Relaxed structures from a DFT study of the Σ37 (610)[001] symmetric tilt grain boundary in fcc Rh

They can include metastable forms and reference structures, such as a clean host or a free molecule. Learned potentials proposed many of the starting structures, and made any amorphous part.

One form of the boundary (Rh76), relaxed in r2SCAN:
76
Lattice="3.8006 0 0 1.9003 11.5591 0 0 0 24.3515" pbc="T T T"
Rh 4.751 6.889 0.112
Rh 2.85 4.978 0.451
Rh 0.95 3.066 0.792
Rh 2.85 1.212 1.115
Rh 2.85 10.948 1.409
Rh 4.751 9.084 1.7
Rh 2.85 7.187 1.974
Rh 0.95 5.301 2.278
Rh 2.85 3.383 2.622
Rh 0.95 1.492 3.051
Rh 4.751 11.31 3.428
Rh 2.85 9.438 3.542
Rh 4.751 7.444 3.781
Rh 2.85 5.53 4.145
Rh 0.95 3.675 4.305
Rh 4.751 9.579 5.443
Rh 2.85 11.525 5.439
Rh 2.85 7.764 5.451
Rh 2.85 1.941 5.602
Rh 0.95 3.769 6.605
Rh 2.85 5.57 6.774
Rh 4.751 7.481 7.13
Rh 2.85 9.456 7.354
Rh 4.751 11.32 7.471
Rh 0.95 1.526 7.8
Rh 2.85 3.419 8.281
Rh 0.95 5.342 8.643
Rh 2.85 7.223 8.938
Rh 4.751 9.122 9.2
Rh 2.85 10.99 9.477
Rh 2.85 1.248 9.776
Rh 0.95 3.099 10.106
Rh 2.85 5.016 10.459
Rh 4.751 6.922 10.801
Rh 2.85 8.784 11.078
Rh 4.751 10.642 11.372
Rh 0.95 0.956 11.699
Rh 2.85 2.812 11.996
Rh 0.95 4.67 12.288
Rh 2.85 6.581 12.627
Rh 4.751 8.493 12.968
Rh 2.85 10.347 13.29
Rh 2.85 0.612 13.585
Rh 0.95 2.475 13.876
Rh 2.85 4.372 14.15
Rh 4.751 6.258 14.454
Rh 2.85 8.176 14.798
Rh 4.751 10.068 15.227
Rh 0.95 0.249 15.604
Rh 2.85 2.121 15.717
Rh 0.95 4.115 15.956
Rh 2.85 6.029 16.321
Rh 4.751 7.884 16.481
Rh 2.85 0.034 17.615
Rh 0.95 1.98 17.619
Rh 2.85 3.795 17.627
Rh 2.85 9.619 17.778
Rh 4.751 7.79 18.78
Rh 2.85 5.989 18.95
Rh 0.95 4.078 19.306
Rh 2.85 2.103 19.529
Rh 0.95 0.239 19.646
Rh 4.751 10.033 19.975
Rh 2.85 8.141 20.457
Rh 4.751 6.217 20.819
Rh 2.85 4.336 21.113
Rh 0.95 2.437 21.376
Rh 2.85 0.569 21.653
Rh 2.85 10.312 21.952
Rh 4.751 8.46 22.281
Rh 2.85 6.543 22.635
Rh 0.95 4.638 22.977
Rh 2.85 2.775 23.254
Rh 0.95 0.917 23.548
Rh 4.751 10.603 23.875
Rh 2.85 8.747 24.171

One form of the boundary (Rh154), relaxed in r2SCAN:
154
Lattice="7.6012 0 0 1.9003 11.5591 0 0 0 24.5974" pbc="T T T"
Rh 3.8 10.46 0.117
Rh 7.601 10.454 0.122
Rh 1.9 8.594 0.432
Rh 5.7 8.592 0.435
Rh 7.602 6.737 0.733
Rh 3.799 6.717 0.77
Rh 5.703 4.876 1.026
Rh 1.899 4.859 1.053
Rh 3.803 3.011 1.342
Rh 7.598 3.008 1.343
Rh 1.9 1.14 1.625
Rh 5.701 1.137 1.616
Rh 1.887 10.799 1.954
Rh 5.716 10.801 1.954
Rh 3.8 8.883 2.312
Rh 7.602 8.886 2.315
Rh 1.897 7.017 2.65
Rh 5.704 7.018 2.652
Rh 3.8 5.201 2.979
Rh 7.602 5.192 2.953
Rh 1.903 3.35 3.236
Rh 5.7 3.374 3.204
Rh 3.79 1.451 3.478
Rh 7.613 1.453 3.478
Rh 3.801 11.113 3.744
Rh 7.602 11.115 3.785
Rh 1.907 9.183 4.136
Rh 5.694 9.19 4.132
Rh 3.798 7.303 4.629
Rh 7.604 7.28 4.612
Rh 1.903 5.524 4.995
Rh 5.699 5.541 4.987
Rh 3.796 3.672 5.117
Rh 7.606 3.674 5.115
Rh 5.702 1.816 5.212
Rh 1.901 1.729 5.314
Rh 2.004 11.346 5.631
Rh 5.598 11.344 5.631
Rh 3.801 9.541 5.844
Rh 7.601 9.495 5.813
Rh 1.891 7.737 6.727
Rh 5.71 7.752 6.732
Rh 3.821 1.942 7.049
Rh 7.581 1.945 7.049
Rh 1.902 3.803 7.047
Rh 5.7 3.835 7.043
Rh 3.805 5.779 7.047
Rh 7.596 5.763 7.048
Rh 5.701 0.166 7.101
Rh 3.802 9.343 8.187
Rh 7.603 9.316 8.178
Rh 2.09 11.251 8.374
Rh 5.511 11.251 8.372
Rh 1.902 1.691 8.752
Rh 5.701 1.878 8.883
Rh 3.787 3.68 8.969
Rh 7.616 3.68 8.97
Rh 1.899 5.554 9.039
Rh 5.703 5.552 9.067
Rh 7.597 7.25 9.546
Rh 3.804 7.251 9.536
Rh 1.901 9.136 9.919
Rh 5.702 9.142 9.92
Rh 7.602 11.067 10.194
Rh 3.802 11.056 10.308
Rh 3.792 1.403 10.564
Rh 7.611 1.406 10.563
Rh 1.902 3.312 10.839
Rh 5.7 3.357 10.901
Rh 3.795 5.152 11.139
Rh 7.607 5.148 11.154
Rh 1.898 6.978 11.432
Rh 5.703 6.976 11.434
Rh 3.801 8.844 11.759
Rh 7.601 8.853 11.754
Rh 1.876 10.753 12.082
Rh 5.726 10.756 12.084
Rh 1.901 1.105 12.42
Rh 5.702 1.099 12.415
Rh 3.801 2.967 12.734
Rh 7.601 2.965 12.731
Rh 1.9 4.823 13.032
Rh 5.703 4.842 13.068
Rh 3.799 6.683 13.324
Rh 7.603 6.7 13.352
Rh 5.698 8.549 13.641
Rh 1.903 8.551 13.641
Rh 3.801 10.423 13.915
Rh 7.601 10.419 13.923
Rh 3.786 0.758 14.253
Rh 7.615 0.76 14.253
Rh 1.9 2.673 14.614
Rh 5.702 2.676 14.61
Rh 7.604 4.542 14.949
Rh 3.797 4.541 14.951
Rh 1.899 6.368 15.252
Rh 5.701 6.358 15.277
Rh 3.802 8.185 15.502
Rh 7.599 8.209 15.534
Rh 1.888 10.106 15.776
Rh 5.712 10.108 15.776
Rh 5.7 0.446 16.043
Rh 1.9 0.444 16.084
Rh 3.808 2.369 16.431
Rh 7.594 2.376 16.435
Rh 1.898 4.279 16.911
Rh 5.703 4.256 16.928
Rh 3.803 6.018 17.286
Rh 7.599 6.035 17.294
Rh 1.896 7.886 17.414
Rh 5.705 7.887 17.416
Rh 3.8 9.743 17.511
Rh 7.601 9.83 17.613
Rh 3.904 0.215 17.93
Rh 7.498 0.213 17.929
Rh 5.701 2.019 18.143
Rh 1.901 2.065 18.112
Rh 3.792 3.807 19.031
Rh 7.61 3.822 19.026
Rh 1.905 5.796 19.347
Rh 5.696 5.78 19.345
Rh 3.802 7.724 19.341
Rh 7.6 7.756 19.346
Rh 1.92 9.614 19.348
Rh 5.681 9.617 19.348
Rh 3.8 11.393 19.4
Rh 1.898 2.243 20.477
Rh 5.7 2.216 20.486
Rh 3.991 0.308 20.671
Rh 7.411 0.308 20.672
Rh 7.6 9.868 21.051
Rh 3.8 9.681 21.182
Rh 7.602 6.005 21.338
Rh 1.886 7.88 21.269
Rh 5.714 7.879 21.268
Rh 3.799 6.007 21.365
Rh 1.904 4.309 21.844
Rh 5.697 4.308 21.835
Rh 3.8 2.417 22.219
Rh 7.6 2.423 22.218
Rh 1.9 0.492 22.493
Rh 5.7 0.503 22.606
Rh 1.891 10.153 22.862
Rh 5.709 10.156 22.863
Rh 7.599 8.247 23.138
Rh 3.801 8.203 23.2
Rh 5.706 6.407 23.438
Rh 1.894 6.412 23.453
Rh 3.798 4.584 23.732
Rh 7.603 4.581 23.73
Rh 1.901 2.706 24.052
Rh 5.7 2.715 24.058
Rh 3.775 0.803 24.383
Rh 7.625 0.806 24.381

One form of the boundary (Rh152), relaxed in r2SCAN:
152
Lattice="7.6012 0 0 1.9003 11.5591 0 0 0 24.3503" pbc="T T T"
Rh 5.723 5.442 0.204
Rh 1.917 5.452 0.185
Rh 3.816 3.574 0.384
Rh 7.626 3.565 0.379
Rh 1.92 1.677 0.547
Rh 5.724 1.655 0.605
Rh 5.741 11.32 0.843
Rh 1.915 11.311 0.866
Rh 3.83 9.451 1.074
Rh 7.631 9.499 1.616
Rh 1.95 7.605 1.875
Rh 5.671 7.612 1.921
Rh 3.81 5.699 2.221
Rh 7.614 5.703 2.171
Rh 3.792 1.891 2.347
Rh 7.649 1.874 2.35
Rh 1.906 3.811 2.261
Rh 5.725 3.762 2.273
Rh 1.967 0.047 2.623
Rh 6.337 11.013 3.312
Rh 3.625 9.228 3.404
Rh 9.04 10.995 3.384
Rh 7.612 7.779 3.786
Rh 5.702 1.729 4.005
Rh 1.918 2.022 4.116
Rh 7.562 3.715 4.193
Rh 3.833 3.805 4.165
Rh 1.81 5.69 4.218
Rh 5.808 5.735 4.177
Rh 3.801 7.26 4.768
Rh 5.741 9.2 5.022
Rh 1.744 9.159 5.116
Rh 3.757 11.14 5.282
Rh 7.585 11.116 5.526
Rh 3.786 1.457 5.757
Rh 7.596 1.463 5.757
Rh 5.683 3.387 6.034
Rh 1.879 3.453 6.118
Rh 7.571 5.288 6.277
Rh 3.789 5.203 6.383
Rh 1.876 7.035 6.602
Rh 5.687 7.06 6.576
Rh 3.776 8.941 6.888
Rh 7.559 8.908 6.949
Rh 5.641 10.821 7.233
Rh 1.912 10.83 7.25
Rh 1.884 1.167 7.581
Rh 5.681 1.18 7.603
Rh 3.792 3.035 7.936
Rh 7.571 3.058 7.912
Rh 5.684 4.908 8.217
Rh 1.882 4.921 8.25
Rh 3.783 6.783 8.524
Rh 7.575 6.766 8.487
Rh 1.884 8.623 8.787
Rh 5.664 8.63 8.784
Rh 3.778 10.509 9.093
Rh 7.579 10.508 9.066
Rh 3.772 0.846 9.445
Rh 7.589 0.868 9.438
Rh 1.877 2.74 9.8
Rh 5.681 2.739 9.808
Rh 3.774 4.6 10.121
Rh 7.587 4.602 10.103
Rh 1.885 6.445 10.435
Rh 5.674 6.453 10.407
Rh 3.776 8.304 10.697
Rh 7.58 8.285 10.658
Rh 1.886 10.192 10.926
Rh 5.669 10.175 10.929
Rh 5.684 0.5 11.219
Rh 1.872 0.537 11.283
Rh 3.719 2.454 11.676
Rh 7.638 2.453 11.671
Rh 1.886 4.27 12.116
Rh 5.675 4.34 12.058
Rh 3.778 6.117 12.379
Rh 7.585 6.107 12.36
Rh 1.876 7.994 12.554
Rh 5.686 7.985 12.559
Rh 7.582 9.882 12.722
Rh 3.778 9.905 12.78
Rh 3.76 0.239 13.018
Rh 7.587 0.248 13.041
Rh 5.672 2.108 13.249
Rh 1.87 2.06 13.791
Rh 3.83 3.947 14.096
Rh 7.552 3.954 14.05
Rh 1.888 5.856 14.346
Rh 5.691 5.86 14.396
Rh 7.595 7.748 14.436
Rh 3.777 7.797 14.449
Rh 1.853 9.685 14.525
Rh 5.71 9.669 14.523
Rh 7.535 11.512 14.798
Rh 3.164 0.546 15.487
Rh 0.462 0.565 15.559
Rh 5.877 2.331 15.579
Rh 1.889 3.78 15.961
Rh 3.8 9.83 16.18
Rh 5.668 7.755 16.34
Rh 7.584 9.537 16.291
Rh 3.693 5.824 16.352
Rh 7.691 5.869 16.393
Rh 1.939 7.844 16.368
Rh 5.701 4.299 16.943
Rh 3.761 2.359 17.197
Rh 7.758 2.4 17.291
Rh 5.745 0.419 17.457
Rh 1.917 0.443 17.701
Rh 1.905 10.096 17.932
Rh 5.716 10.102 17.932
Rh 3.819 8.172 18.209
Rh 7.622 8.106 18.293
Rh 1.931 6.272 18.452
Rh 5.713 6.356 18.558
Rh 3.815 4.499 18.751
Rh 7.625 4.524 18.777
Rh 5.726 2.618 19.063
Rh 1.943 2.651 19.124
Rh 3.86 0.738 19.408
Rh 7.589 0.729 19.425
Rh 3.82 10.379 19.778
Rh 7.618 10.392 19.756
Rh 1.931 8.501 20.087
Rh 5.71 8.524 20.111
Rh 7.619 6.638 20.425
Rh 3.818 6.651 20.392
Rh 1.927 4.793 20.662
Rh 5.719 4.776 20.7
Rh 3.838 2.929 20.959
Rh 7.618 2.936 20.962
Rh 1.922 1.051 21.241
Rh 5.724 1.05 21.268
Rh 1.913 10.691 21.613
Rh 5.729 10.713 21.62
Rh 3.821 8.82 21.983
Rh 7.625 8.82 21.975
Rh 1.914 6.957 22.278
Rh 5.727 6.96 22.296
Rh 3.828 5.107 22.582
Rh 7.616 5.115 22.61
Rh 1.921 3.274 22.833
Rh 5.726 3.256 22.872
Rh 3.833 1.384 23.104
Rh 7.615 1.368 23.101
Rh 3.818 11.059 23.394
Rh 7.629 11.022 23.459
Rh 1.864 9.106 23.847
Rh 5.783 9.106 23.851
Rh 3.826 7.219 24.233
Rh 7.616 7.289 24.291

One form of the boundary (Rh76), relaxed in r2SCAN:
76
Lattice="3.8006 0 0 1.9003 11.5591 0 0 0 24.3419" pbc="T T T"
Rh 1.9 5.955 0.092
Rh 3.801 4.041 0.475
Rh 1.9 2.165 0.841
Rh 3.801 0.343 1.127
Rh 3.801 10.094 1.39
Rh 1.9 8.197 1.608
Rh 3.801 6.276 1.881
Rh 1.9 4.329 2.294
Rh 3.801 2.442 2.802
Rh 1.9 0.681 3.208
Rh 1.9 10.398 3.329
Rh 3.801 8.525 3.414
Rh 1.9 6.541 3.649
Rh 3.801 4.674 4.018
Rh 1.9 2.912 4.783
Rh 3.801 6.858 5.283
Rh 1.9 8.637 5.292
Rh 3.801 10.54 5.294
Rh 3.801 0.966 5.352
Rh 3.801 4.508 6.472
Rh 1.9 6.463 6.889
Rh 3.801 8.485 7.167
Rh 1.9 0.696 7.339
Rh 1.9 10.383 7.252
Rh 3.801 2.411 7.841
Rh 1.9 4.293 8.257
Rh 3.801 6.215 8.649
Rh 1.9 8.15 8.946
Rh 3.801 10.05 9.194
Rh 3.801 0.29 9.457
Rh 1.9 2.118 9.723
Rh 3.801 4 10.083
Rh 1.9 5.921 10.462
Rh 3.801 7.831 10.778
Rh 1.9 9.682 11.096
Rh 3.801 11.533 11.38
Rh 3.801 1.831 11.641
Rh 1.9 3.691 11.937
Rh 3.801 5.604 12.263
Rh 1.9 7.518 12.646
Rh 3.801 9.394 13.012
Rh 1.9 11.216 13.298
Rh 1.9 1.465 13.561
Rh 3.801 3.362 13.779
Rh 1.9 5.283 14.052
Rh 3.801 7.23 14.465
Rh 1.9 9.117 14.973
Rh 3.801 10.878 15.379
Rh 3.801 1.161 15.5
Rh 1.9 3.034 15.585
Rh 3.801 5.018 15.82
Rh 1.9 6.885 16.189
Rh 3.801 8.647 16.954
Rh 1.9 1.019 17.465
Rh 3.801 2.922 17.463
Rh 1.9 4.701 17.454
Rh 1.9 10.593 17.523
Rh 1.9 7.051 18.643
Rh 3.801 5.096 19.06
Rh 1.9 3.074 19.338
Rh 3.801 1.177 19.423
Rh 3.801 10.864 19.51
Rh 1.9 9.148 20.011
Rh 3.801 7.266 20.428
Rh 1.9 5.345 20.82
Rh 3.801 3.41 21.117
Rh 1.9 1.509 21.365
Rh 1.9 11.27 21.628
Rh 3.801 9.441 21.894
Rh 1.9 7.559 22.254
Rh 3.801 5.638 22.633
Rh 1.9 3.728 22.949
Rh 3.801 1.877 23.267
Rh 1.9 0.026 23.551
Rh 1.9 9.728 23.812
Rh 3.801 7.868 24.108

One form of the boundary (Rh76), relaxed in r2SCAN:
76
Lattice="3.8006 0 0 1.9003 11.5591 0 0 0 24.463" pbc="T T T"
Rh 4.751 7.659 0.138
Rh 2.85 5.78 0.492
Rh 0.95 3.9 0.847
Rh 2.85 2.041 1.123
Rh 0.95 0.187 1.421
Rh 4.751 9.837 1.721
Rh 2.85 7.945 2.026
Rh 4.751 6.091 2.373
Rh 2.85 4.229 2.716
Rh 0.95 2.356 3.03
Rh 2.85 0.502 3.325
Rh 2.85 10.207 3.557
Rh 4.751 8.251 3.864
Rh 2.85 6.35 4.302
Rh 0.95 4.583 4.627
Rh 2.85 2.654 4.871
Rh 0.95 0.716 5.258
Rh 4.751 10.435 5.385
Rh 2.85 8.562 5.486
Rh 0.95 2.92 6.608
Rh 2.85 4.773 6.608
Rh 4.751 6.683 6.608
Rh 2.85 8.562 7.73
Rh 4.751 10.435 7.832
Rh 0.95 0.716 7.958
Rh 2.85 2.654 8.345
Rh 0.95 4.583 8.589
Rh 2.85 6.35 8.915
Rh 4.751 8.251 9.352
Rh 2.85 10.207 9.659
Rh 2.85 0.502 9.891
Rh 0.95 2.356 10.186
Rh 2.85 4.229 10.5
Rh 4.751 6.091 10.843
Rh 2.85 7.945 11.19
Rh 4.751 9.837 11.495
Rh 0.95 0.187 11.795
Rh 2.85 2.041 12.093
Rh 0.95 3.9 12.37
Rh 2.85 5.78 12.724
Rh 4.751 7.659 13.078
Rh 2.85 9.518 13.354
Rh 4.751 11.372 13.652
Rh 0.95 1.722 13.952
Rh 2.85 3.614 14.258
Rh 0.95 5.468 14.605
Rh 2.85 7.33 14.948
Rh 4.751 9.203 15.262
Rh 2.85 11.057 15.556
Rh 2.85 1.352 15.789
Rh 0.95 3.308 16.096
Rh 2.85 5.209 16.533
Rh 4.751 6.976 16.859
Rh 2.85 8.906 17.103
Rh 4.751 10.843 17.49
Rh 0.95 1.124 17.616
Rh 2.85 2.997 17.718
Rh 0.95 4.876 18.84
Rh 2.85 6.787 18.84
Rh 4.751 8.639 18.84
Rh 2.85 2.997 19.962
Rh 0.95 1.124 20.063
Rh 4.751 10.843 20.189
Rh 2.85 8.906 20.576
Rh 4.751 6.976 20.821
Rh 2.85 5.209 21.146
Rh 0.95 3.308 21.583
Rh 2.85 1.352 21.89
Rh 2.85 11.057 22.123
Rh 4.751 9.203 22.417
Rh 2.85 7.33 22.732
Rh 0.95 5.468 23.074
Rh 2.85 3.614 23.421
Rh 0.95 1.722 23.727
Rh 4.751 11.372 24.027
Rh 2.85 9.518 24.325

The cleaved cell (Rh76, net moment 1.5 μB), relaxed in r2SCAN:
76
Lattice="3.8006 0 0 1.9003 11.5591 0 0 0 37.3515" pbc="T T F"
Rh 2.854 7.834 6.95
Rh 4.754 9.657 7.226
Rh 2.854 11.509 7.511
Rh 2.854 1.844 7.806
Rh 0.954 3.726 8.114
Rh 2.854 5.605 8.376
Rh 4.754 7.441 8.648
Rh 2.854 9.362 9.016
Rh 4.754 11.251 9.324
Rh 0.954 1.548 9.599
Rh 2.854 3.427 9.894
Rh 0.954 5.31 10.223
Rh 2.854 7.174 10.538
Rh 4.754 9.047 10.865
Rh 2.854 10.918 11.185
Rh 2.854 1.219 11.507
Rh 0.954 3.087 11.779
Rh 2.854 4.974 12.086
Rh 4.754 6.856 12.427
Rh 2.854 8.718 12.739
Rh 4.754 10.584 13.067
Rh 0.954 0.91 13.409
Rh 2.854 2.771 13.672
Rh 0.954 4.632 13.943
Rh 2.854 6.533 14.281
Rh 4.754 8.445 14.625
Rh 2.854 10.298 14.982
Rh 2.854 0.56 15.276
Rh 0.954 2.434 15.557
Rh 2.854 4.334 15.809
Rh 4.754 6.208 16.1
Rh 2.854 8.126 16.456
Rh 4.754 10.021 16.949
Rh 0.954 0.234 17.276
Rh 2.854 2.093 17.402
Rh 0.954 4.069 17.619
Rh 2.854 5.977 17.976
Rh 4.754 7.77 18.138
Rh 2.854 9.604 19.071
Rh 2.854 0.02 19.327
Rh 0.954 1.971 19.311
Rh 2.854 3.787 19.301
Rh 4.754 7.904 20.439
Rh 2.854 6.035 20.603
Rh 0.954 4.126 20.971
Rh 2.854 2.125 21.216
Rh 0.954 0.25 21.33
Rh 4.754 10.069 21.714
Rh 2.854 8.173 22.137
Rh 4.754 6.272 22.469
Rh 2.854 4.386 22.776
Rh 0.954 2.481 23.051
Rh 2.854 0.618 23.342
Rh 2.854 10.35 23.631
Rh 4.754 8.493 23.962
Rh 2.854 6.58 24.31
Rh 0.954 4.677 24.639
Rh 2.854 2.831 24.931
Rh 0.954 0.963 25.232
Rh 4.754 10.643 25.543
Rh 2.854 8.783 25.85
Rh 4.754 6.915 26.171
Rh 2.854 5.042 26.486
Rh 0.954 3.153 26.824
Rh 2.854 1.295 27.118
Rh 2.854 10.986 27.446
Rh 4.754 9.109 27.748
Rh 2.854 7.248 28.028
Rh 0.954 5.351 28.334
Rh 2.854 3.431 28.707
Rh 0.954 1.592 28.975
Rh 4.754 11.277 29.235
Rh 2.854 9.4 29.541
Rh 4.754 7.507 29.831
Rh 2.854 5.652 30.122
Rh 0.954 3.824 30.401
